Relaxed surfaces of RbKPdP2 (Cmc21)

Miller indices refer to the conventional cell with roughly a = 5.7 Å, b = 12.3 Å, c = 7.3 Å. A slab's termination, or an adsorbate's site, needn't be the most stable one. Unless it was free, the lattice is the bulk crystal's, which may come from another functional.

A (010) slab (6 K, 12 P, 6 Pd and 6 Rb atoms), relaxed in r2SCAN+rVV10:
30
Lattice="5.6327 0 0 0 7.2137 0 0 0 31.7969" pbc="T T F"
Rb 0 6.899 7.908
K 2.816 2.087 8.225
P 1.726 4.693 9.335
P 3.906 4.693 9.335
Pd 0 3.106 10.072
Pd 2.816 6.717 10.126
P 1.098 1.089 10.889
P 4.534 1.089 10.889
K 0 5.6 12.068
Rb 2.816 3.52 12.291
Rb 2.816 7.154 13.734
K 0 1.979 13.938
P 1.1 4.697 15.082
P 4.533 4.697 15.082
Pd 2.816 3.095 15.868
Pd 0 6.702 15.928
P 1.716 1.09 16.715
P 3.916 1.09 16.715
K 2.816 5.586 17.859
Rb 0 3.547 18.063
Rb 0 7.127 19.506
K 2.816 1.993 19.729
P 1.718 4.696 20.908
P 3.915 4.696 20.908
Pd 0 3.11 21.671
Pd 2.816 6.713 21.724
P 1.09 1.087 22.462
P 4.543 1.087 22.462
K 0 5.694 23.571
Rb 2.816 3.292 23.888
